Relaxed structures: Pna21 LiB3O5(100) on I-42d CuInSe2(101)

3 cells of LiB3O5(100) on 3 of CuInSe2(101), with [010] along [11-1]; the film is strained by +2.2% and −3.1% in the plane and −0.1% along its normal. The learned potential PET-MAD placed the film on the substrate, for up to three pairs of terminations. DFT then relaxed up to 6 Å on each side of the interface, with the rest of the substrate held and the rest of the film rigid, and the same atoms of each slab alone.

The interface (90 B, 30 Cu, 30 In, 30 Li, 150 O and 60 Se atoms), relaxed in r2SCAN+rVV10:
390
Lattice="-2.893 6.4874 0 -14.4651 -6.4874 0 0 0 64" pbc="T T F"
Se -12.857 -4.429 7.446
Se -9.964 2.059 7.446
Se -4.178 2.059 7.446
Cu -14.464 -5.808 8.22
Cu -11.571 0.68 8.22
Cu -5.785 0.68 8.22
Cu -14.17 -3.112 8.814
Cu -8.384 -3.112 8.814
Cu -5.491 3.376 8.814
Se -13.161 -0.758 8.993
Se -7.375 -0.758 8.993
Se -4.482 5.729 8.993
In -11.69 -5.101 9.638
In -8.797 1.387 9.638
In -3.011 1.387 9.638
Se -15.82 -3.203 10.452
Se -10.034 -3.203 10.452
Se -7.141 3.284 10.452
In -11.594 -1.179 11.041
In -5.808 -1.179 11.041
In -2.915 5.309 11.041
Se -13.01 -5.686 11.844
Se -10.117 0.802 11.844
Se -4.331 0.802 11.844
Cu -14.465 -3.834 12.336
Cu -8.679 -3.834 12.336
Cu -5.786 2.654 12.336
Se -13.193 -1.889 12.983
Se -7.407 -1.889 12.983
Se -4.514 4.598 12.983
Cu -14.465 0.055 13.63
Cu -8.679 0.055 13.63
Cu -2.893 0.055 13.63
Se -13.019 1.922 14.121
Se -7.233 1.922 14.121
Se -1.447 1.921 14.121
In -11.572 -2.544 14.925
In -5.786 -2.544 14.925
In -2.893 3.944 14.925
Se -15.737 -0.599 15.572
Se -9.951 -0.599 15.572
Se -4.165 -0.599 15.572
In -14.465 -5.142 16.22
In -11.572 1.345 16.22
In -5.786 1.345 16.22
Se -13.019 -3.12 17.024
Se -7.233 -3.12 17.024
Se -4.34 3.368 17.024
Cu -14.465 -1.253 17.515
Cu -8.679 -1.253 17.515
Cu -2.893 -1.253 17.515
Se -13.193 0.691 18.162
Se -7.407 0.691 18.162
Se -1.621 0.691 18.162
Cu -11.572 -3.852 18.809
Cu -8.679 2.635 18.809
Cu -2.893 2.635 18.809
Se -15.912 -1.986 19.3
Se -10.126 -1.986 19.3
Se -7.233 4.502 19.3
In -14.465 -6.451 20.104
In -11.572 0.037 20.104
In -5.786 0.037 20.104
Se -12.844 -4.506 20.751
Se -9.951 1.981 20.751
Se -4.165 1.981 20.751
In -14.465 -2.562 21.399
In -8.679 -2.562 21.399
In -5.786 3.926 21.399
Se -13.019 -0.54 22.202
Se -7.233 -0.54 22.202
Se -1.447 -0.54 22.202
Cu -11.572 -5.16 22.693
Cu -8.679 1.327 22.693
Cu -2.893 1.327 22.693
Se -10.3 -3.216 23.341
Se -7.407 3.271 23.341
Se -1.621 3.271 23.341
Cu -11.572 -1.272 23.988
Cu -5.786 -1.272 23.988
Cu -2.893 5.216 23.988
Se -15.912 0.595 24.479
Se -10.126 0.595 24.479
Se -4.34 0.595 24.479
In -14.465 -3.87 25.283
In -8.679 -3.87 25.283
In -5.786 2.617 25.283
Se -12.844 -1.926 25.93
Se -7.058 -1.926 25.93
Se -4.165 4.561 25.93
In -14.465 0.018 26.578
In -8.679 0.018 26.578
In -2.893 0.018 26.578
Se -7.25 2.05 27.34
Se -10.06 -4.502 27.423
Se -1.474 2.068 27.388
Cu -11.52 -2.621 27.838
Cu -5.79 -2.574 27.887
Cu -2.907 3.945 27.885
Se -16.126 -0.562 28.465
Se -4.517 -0.619 28.508
Se -10.207 -0.722 28.579
Cu -5.82 1.316 29.095
Cu -14.585 -5.184 29.236
Cu -11.564 1.184 29.271
Se -13.082 -3.277 29.595
Se -4.537 3.313 29.555
Se -9.969 2.965 29.707
In -8.398 -1.371 30.388
In -14.453 -1.156 30.37
In -3.021 -1.159 30.593
Se -6.764 0.497 31.107
Se -1.368 0.804 31.235
Se -12.864 0.688 31.252
In -2.9 2.872 31.444
In -11.402 -3.591 31.51
In -8.425 2.353 31.751
Se -16.145 -1.506 32.24
Se -9.574 -2.176 32.532
Se -7.202 4.447 32.687
Li -14.677 -3.4 32.992
O -12.849 -2.999 33.103
Li -10.844 0.014 33.172
O -9.171 0.977 33.379
O -3.752 2.251 33.394
Li -5.544 2.821 33.766
B -8.218 0.62 34.229
B -12.412 -2.552 34.269
B -2.851 2.079 34.344
O -7.076 1.429 34.4
O -1.661 2.849 34.424
O -11.9 -1.265 34.519
O -8.221 -0.509 35.089
O -12.459 -3.398 35.392
O -3.003 1.192 35.421
B -6.412 1.449 35.588
B -15.764 -3.154 35.665
B -11.27 -0.928 35.701
O -5.71 2.562 35.836
O -15.374 -1.906 35.856
O -10.853 0.314 35.904
B -7.37 -0.647 36.14
B -11.75 -3.121 36.506
O -6.452 0.365 36.454
B -2.212 1.321 36.518
O -11.047 -1.941 36.653
O -10.071 2.389 36.666
O -1.383 2.41 36.721
O -14.747 0.177 36.759
O -5.095 4.576 36.818
O -7.328 -1.733 36.978
B -15.144 -1.186 37.08
B -10.433 1.036 37.08
B -5.478 3.209 37.101
B -7.755 -3.033 37.199
B -12.348 -5.293 37.435
B -2.797 -0.896 37.415
O -11.72 -4.038 37.522
O -2.211 0.366 37.495
O -9.222 0.396 37.736
O -14.008 -1.841 37.812
O -4.38 2.501 37.811
O -16.313 -1.232 38.009
Li -5.078 0.64 38.035
O -6.664 3.132 38.003
Li -9.771 -1.469 38.104
O -3.995 -0.999 38.118
O -11.497 0.996 38.096
O -13.513 -5.354 38.194
Li -14.53 -3.704 38.163
O -8.767 -3.122 38.167
B -16.804 -0.142 38.627
B -7.21 4.208 38.6
B -11.994 2.097 38.679
B -13.403 -1.17 38.826
B -8.597 1.019 38.779
B -3.771 3.143 38.847
O -12.174 -1.69 39.249
O -7.347 0.494 39.191
O -2.54 2.626 39.265
Li -6.891 -1.395 39.42
O -13.893 -0.072 39.436
Li -11.621 -3.526 39.484
Li -1.991 0.795 39.47
O -9.087 2.07 39.456
O -4.269 4.228 39.47
O -5.17 -2.307 39.678
O -3.2 6.331 39.7
O -9.943 -4.437 39.762
O -14.886 -3.443 40.059
O -10.065 -1.281 40.059
B -11.37 -0.906 40.056
O -5.243 0.882 40.059
B -6.549 1.257 40.056
B -1.727 3.419 40.056
B -13.124 0.733 40.391
B -8.302 2.896 40.391
B -3.481 5.058 40.391
O -11.848 0.121 40.789
O -7.026 2.283 40.789
O -2.205 4.446 40.789
O -12.811 -4.202 40.873
O -7.989 -2.04 40.873
O -3.168 0.123 40.873
B -14.089 -3.594 41.267
B -9.268 -1.431 41.267
B -4.446 0.731 41.267
B -12.334 -5.232 41.602
B -7.512 -3.07 41.602
B -2.691 -0.908 41.602
O -13.922 0.877 41.599
O -9.1 3.04 41.599
O -4.279 5.202 41.599
O -13.789 -2.279 41.891
O -8.967 -0.116 41.891
O -4.146 2.046 41.891
O -14.848 -4.383 42.239
O -10.026 -2.221 42.239
Li -15.474 -1.347 42.228
O -5.204 -0.058 42.239
Li -10.652 0.815 42.228
Li -5.83 2.978 42.228
O -16.036 0.482 42.426
O -11.214 2.645 42.426
O -6.392 4.807 42.426
B -14.36 -5.477 42.862
B -9.538 -3.315 42.862
B -12.905 -2.238 42.936
B -4.716 -1.152 42.862
B -8.084 -0.076 42.936
B -3.262 2.087 42.936
O -12.477 -0.979 43.364
O -7.656 1.183 43.364
O -2.834 3.346 43.364
O -12.436 -3.329 43.579
O -7.615 -1.166 43.579
Li -13.478 0.657 43.574
O -2.793 0.996 43.579
Li -8.657 2.819 43.574
Li -3.835 4.982 43.574
O -10.157 -3.95 43.907
O -5.335 -1.788 43.907
O -0.514 0.375 43.907
O -15.601 -1.824 44.203
B -11.371 -0.886 44.196
O -10.78 0.339 44.203
B -6.549 1.276 44.196
O -5.958 2.501 44.203
B -1.728 3.439 44.196
B -11.333 -3.291 44.539
B -6.511 -1.129 44.539
B -1.689 1.034 44.539
O -10.933 -1.929 44.934
O -6.112 0.233 44.934
O -1.29 2.396 44.934
O -14.788 0.235 45.023
O -9.966 2.397 45.023
O -5.144 4.559 45.023
B -15.189 -1.128 45.411
B -10.367 1.034 45.411
B -5.545 3.197 45.411
O -11.744 -3.984 45.749
O -6.922 -1.821 45.749
O -2.1 0.341 45.749
B -12.334 -5.21 45.758
B -7.513 -3.047 45.758
B -2.691 -0.885 45.758
O -14.014 -1.785 46.045
O -9.192 0.378 46.045
O -4.37 2.54 46.045
Li -14.443 -3.667 46.379
Li -9.621 -1.504 46.379
O -16.292 -1.172 46.371
Li -4.8 0.658 46.379
O -11.471 0.99 46.371
O -6.649 3.153 46.371
O -13.44 -5.303 46.592
O -8.618 -3.14 46.592
O -3.796 -0.978 46.592
B -16.758 -0.078 47.012
B -11.936 2.085 47.012
B -7.115 4.247 47.012
B -13.394 -1.151 47.09
B -8.572 1.012 47.09
B -3.75 3.174 47.09
O -12.176 -1.68 47.524
O -7.355 0.482 47.524
O -2.533 2.645 47.524
Li -11.613 -3.51 47.723
Li -6.792 -1.347 47.723
O -13.883 -0.057 47.714
Li -1.97 0.815 47.723
O -9.061 2.105 47.714
O -4.239 4.268 47.714
O -9.927 -4.44 48.058
O -5.105 -2.277 48.058
O -0.284 -0.115 48.058
B -11.37 -0.906 48.349
B -6.549 1.257 48.349
B -1.727 3.419 48.349
O -14.886 -3.443 48.352
O -10.065 -1.281 48.352
O -5.243 0.882 48.352
B -13.124 0.733 48.684
B -8.302 2.896 48.684
B -3.481 5.058 48.684
O -11.848 0.121 49.082
O -7.026 2.283 49.082
O -2.205 4.446 49.082
O -12.811 -4.202 49.165
O -7.989 -2.04 49.165
O -3.168 0.123 49.165
B -14.089 -3.594 49.56
B -9.268 -1.431 49.56
B -4.446 0.731 49.56
B -12.334 -5.232 49.895
B -7.512 -3.07 49.895
B -2.691 -0.908 49.895
O -13.922 0.877 49.892
O -9.1 3.04 49.892
O -4.279 5.202 49.892
O -13.811 -2.304 50.239
O -8.99 -0.142 50.239
O -4.168 2.02 50.239
O -14.863 -4.412 50.501
O -10.042 -2.25 50.501
Li -15.506 -1.382 50.515
O -5.22 -0.087 50.501
Li -10.684 0.78 50.515
Li -5.863 2.943 50.515
O -16.032 0.475 50.709
O -11.211 2.638 50.709
O -6.389 4.8 50.709
B -14.37 -5.492 51.13
B -9.548 -3.329 51.13
B -4.726 -1.167 51.13
B -12.951 -2.273 51.306
B -8.129 -0.111 51.306
B -3.308 2.052 51.306
O -12.579 -0.999 51.764
Li -13.607 0.653 51.819
O -7.758 1.164 51.764
Li -8.786 2.815 51.819
O -2.936 3.326 51.764
Li -3.964 4.978 51.819
O -12.443 -3.36 51.913
O -7.622 -1.198 51.913
O -2.8 0.965 51.913
O -10.154 -3.973 52.165
O -5.333 -1.811 52.165
O -0.511 0.352 52.165
O -15.674 -1.815 52.528
O -10.852 0.347 52.528
O -6.031 2.51 52.528
B -11.44 -0.917 52.558
B -6.618 1.245 52.558
B -1.797 3.408 52.558
B -11.3 -3.305 52.857
B -6.478 -1.143 52.857
B -1.656 1.02 52.857
O -10.917 -1.944 53.2
O -6.096 0.219 53.2
O -1.274 2.381 53.2
O -14.917 0.261 53.299
O -10.095 2.423 53.299
O -5.273 4.586 53.299
B -15.687 -0.876 53.531
B -10.865 1.286 53.531
B -6.044 3.449 53.531
O -11.601 -4.004 54.085
O -6.779 -1.841 54.085
O -1.957 0.321 54.085
B -12.094 -5.233 54.272
B -7.272 -3.07 54.272
B -2.451 -0.908 54.272
O -16.416 -1.043 54.645
O -11.594 1.119 54.645
O -6.772 3.282 54.645
O -12.649 -5.492 55.495
O -7.827 -3.329 55.495
O -3.005 -1.167 55.495
B -16.536 -0.03 55.657
B -11.715 2.132 55.657
B -6.893 4.295 55.657
Li -11.453 -4.137 56.265
Li -6.631 -1.974 56.265
Li -1.809 0.188 56.265
O -9.743 -4.319 56.544
O -4.921 -2.157 56.544
O -0.1 0.005 56.544

The strained slab of Pna21 LiB3O5(100) alone (90 B, 30 Li and 150 O atoms), relaxed in r2SCAN+rVV10:
270
Lattice="-2.893 6.4874 0 -14.4651 -6.4874 0 0 0 38.4" pbc="T T F"
O -13.558 -2.225 7.628
O -8.742 -0.058 7.631
O -3.918 2.107 7.63
Li -15.287 -2.02 7.836
Li -10.469 0.154 7.85
Li -5.645 2.317 7.851
B -12.653 -2.222 8.533
B -7.833 -0.056 8.533
B -3.009 2.107 8.533
O -11.686 -1.163 8.696
O -6.864 1 8.695
O -2.038 3.162 8.693
O -12.51 -3.223 9.552
O -7.69 -1.058 9.551
O -2.869 1.105 9.551
B -15.914 -3.069 9.9
B -11.095 -0.909 9.901
B -6.273 1.254 9.901
O -15.412 -1.842 10.084
O -10.594 0.319 10.084
O -5.772 2.482 10.084
B -11.763 -3.049 10.652
B -6.941 -0.886 10.652
B -2.12 1.279 10.651
O -10.995 -1.909 10.868
O -6.174 0.255 10.867
O -1.351 2.418 10.866
O -14.706 0.205 10.978
O -9.885 2.366 10.977
O -5.065 4.53 10.977
B -15.101 -1.153 11.314
B -10.28 1.008 11.315
B -5.458 3.171 11.314
B -12.328 -5.253 11.624
B -7.507 -3.091 11.624
B -2.686 -0.926 11.623
O -2.085 0.335 11.65
O -11.727 -3.993 11.652
O -6.907 -1.83 11.651
O -13.956 -1.829 12.008
O -9.133 0.332 12.006
O -4.312 2.495 12.005
Li -14.516 -3.692 12.345
Li -9.695 -1.53 12.345
O -16.243 -1.209 12.262
Li -4.873 0.633 12.345
O -11.423 0.954 12.261
O -6.602 3.117 12.26
O -13.472 -5.331 12.417
O -8.651 -3.168 12.417
O -3.83 -1.006 12.416
B -16.745 -0.12 12.872
B -11.924 2.043 12.871
B -7.103 4.206 12.871
B -13.348 -1.183 13.042
B -8.526 0.98 13.041
B -3.704 3.141 13.04
O -12.117 -1.702 13.465
O -7.295 0.46 13.464
O -2.473 2.623 13.464
Li -11.586 -3.556 13.668
Li -6.765 -1.393 13.668
O -13.842 -0.101 13.673
Li -1.943 0.769 13.668
O -9.019 2.061 13.672
O -4.197 4.223 13.672
O -12.783 2.008 13.943
O -7.961 4.171 13.943
O -3.139 6.333 13.943
O -14.825 -3.461 14.284
O -10.003 -1.299 14.284
B -11.309 -0.924 14.281
O -5.181 0.864 14.284
B -6.487 1.239 14.281
B -1.665 3.401 14.281
B -13.062 0.715 14.617
B -8.24 2.878 14.617
B -3.419 5.04 14.617
O -11.786 0.103 15.014
O -6.965 2.265 15.014
O -2.143 4.428 15.014
O -12.749 -4.22 15.098
O -7.928 -2.058 15.098
O -3.106 0.105 15.098
B -14.027 -3.612 15.492
B -9.206 -1.449 15.492
B -4.384 0.713 15.492
B -12.272 -5.25 15.827
B -7.451 -3.088 15.827
B -2.629 -0.925 15.827
O -13.86 0.86 15.824
O -9.039 3.022 15.824
O -4.217 5.184 15.824
O -13.727 -2.297 16.116
O -8.906 -0.134 16.116
O -4.084 2.028 16.116
O -14.786 -4.401 16.464
O -9.964 -2.239 16.464
Li -15.412 -1.365 16.453
O -5.142 -0.076 16.464
Li -10.59 0.797 16.453
Li -5.768 2.96 16.453
O -15.974 0.464 16.651
O -11.152 2.627 16.651
O -6.33 4.789 16.651
B -14.298 -5.495 17.087
B -9.476 -3.333 17.087
B -4.655 -1.17 17.087
B -12.844 -2.256 17.161
B -8.022 -0.094 17.161
B -3.2 2.069 17.161
O -12.416 -0.997 17.589
O -7.594 1.165 17.589
O -2.772 3.328 17.589
O -12.375 -3.346 17.804
O -7.553 -1.184 17.804
Li -13.417 0.639 17.799
O -2.731 0.979 17.804
Li -8.595 2.801 17.799
Li -3.773 4.964 17.799
O -10.095 -3.968 18.132
O -5.274 -1.806 18.132
O -0.452 0.357 18.132
O -15.54 -1.842 18.428
B -11.309 -0.904 18.421
O -10.718 0.321 18.428
B -6.488 1.258 18.421
O -5.896 2.483 18.428
B -1.666 3.421 18.421
B -11.271 -3.309 18.764
B -6.449 -1.147 18.764
B -1.627 1.016 18.764
O -10.872 -1.947 19.159
O -14.726 0.217 19.248
O -6.05 0.215 19.159
O -9.904 2.379 19.248
O -1.228 2.378 19.159
O -5.082 4.542 19.248
B -15.127 -1.146 19.637
B -10.305 1.016 19.637
B -5.483 3.179 19.637
B -12.273 -5.228 19.983
O -11.682 -4.002 19.974
B -7.451 -3.065 19.983
O -6.86 -1.839 19.974
B -2.629 -0.903 19.983
O -2.038 0.323 19.974
O -13.952 -1.803 20.271
O -9.13 0.36 20.271
O -4.309 2.522 20.271
Li -14.381 -3.685 20.604
Li -9.56 -1.522 20.604
O -16.231 -1.19 20.596
Li -4.738 0.64 20.604
O -11.409 0.972 20.596
O -6.587 3.135 20.596
O -13.378 -5.321 20.817
O -8.556 -3.158 20.817
O -3.735 -0.996 20.817
B -16.696 -0.096 21.237
B -11.875 2.067 21.237
B -7.053 4.229 21.237
B -13.332 -1.169 21.315
B -8.51 0.994 21.315
B -3.688 3.156 21.315
O -12.115 -1.698 21.75
O -7.293 0.464 21.75
O -2.471 2.627 21.75
Li -11.551 -3.527 21.948
Li -6.73 -1.365 21.948
O -13.821 -0.075 21.939
Li -1.908 0.797 21.948
O -8.999 2.087 21.939
O -4.177 4.25 21.939
O -12.758 2.03 22.283
O -7.937 4.192 22.283
O -3.115 6.355 22.283
O -14.825 -3.461 22.577
O -10.003 -1.299 22.577
B -11.309 -0.924 22.574
O -5.181 0.864 22.577
B -6.487 1.239 22.574
B -1.665 3.401 22.574
B -13.062 0.715 22.909
B -8.24 2.878 22.909
B -3.419 5.04 22.909
O -11.786 0.103 23.307
O -6.965 2.265 23.307
O -2.143 4.428 23.307
O -12.749 -4.22 23.39
O -7.928 -2.058 23.39
O -3.106 0.105 23.39
B -14.027 -3.612 23.785
B -9.206 -1.449 23.785
B -4.384 0.713 23.785
B -12.272 -5.25 24.12
B -7.451 -3.088 24.12
B -2.629 -0.925 24.12
O -13.86 0.86 24.117
O -9.039 3.022 24.117
O -4.217 5.184 24.117
O -13.75 -2.322 24.464
O -8.928 -0.16 24.464
O -4.106 2.003 24.464
O -14.801 -4.43 24.726
O -9.98 -2.267 24.726
Li -15.444 -1.4 24.74
O -5.158 -0.105 24.726
Li -10.623 0.762 24.74
Li -5.801 2.925 24.74
O -15.971 0.458 24.934
O -11.149 2.62 24.934
O -6.327 4.782 24.934
B -14.308 -5.51 25.355
B -9.486 -3.347 25.355
B -4.665 -1.185 25.355
B -12.889 -2.291 25.531
B -8.068 -0.129 25.531
B -3.246 2.034 25.531
O -12.517 -1.017 25.989
Li -13.545 0.635 26.044
O -7.696 1.146 25.989
Li -8.724 2.797 26.044
O -2.874 3.308 25.989
Li -3.902 4.96 26.044
O -12.382 -3.378 26.139
O -7.56 -1.216 26.139
O -2.738 0.947 26.139
O -10.093 -3.991 26.39
O -5.271 -1.829 26.39
O -0.449 0.334 26.39
O -15.612 -1.833 26.753
B -11.378 -0.935 26.783
O -10.791 0.329 26.753
B -6.557 1.227 26.783
O -5.969 2.492 26.753
B -1.735 3.39 26.783
B -11.238 -3.323 27.082
B -6.416 -1.161 27.082
B -1.595 1.002 27.082
O -10.855 -1.962 27.426
O -6.034 0.201 27.426
O -1.212 2.363 27.426
O -14.855 0.243 27.524
O -10.033 2.405 27.524
O -5.211 4.568 27.524
B -15.625 -0.894 27.756
B -10.803 1.268 27.756
B -5.982 3.431 27.756
O -11.539 -4.022 28.31
O -6.717 -1.859 28.31
O -1.896 0.303 28.31
B -12.032 -5.25 28.497
B -7.211 -3.088 28.497
B -2.389 -0.925 28.497
O -16.354 -1.061 28.87
O -11.532 1.101 28.87
O -6.711 3.264 28.87
O -12.587 -5.51 29.72
O -7.765 -3.347 29.72
O -2.943 -1.185 29.72
B -16.475 -0.048 29.882
B -11.653 2.114 29.882
B -6.831 4.277 29.882
Li -11.391 -4.155 30.49
Li -6.569 -1.992 30.49
Li -1.748 0.17 30.49
O -9.681 -4.337 30.769
O -4.86 -2.175 30.769
O -0.038 -0.012 30.769
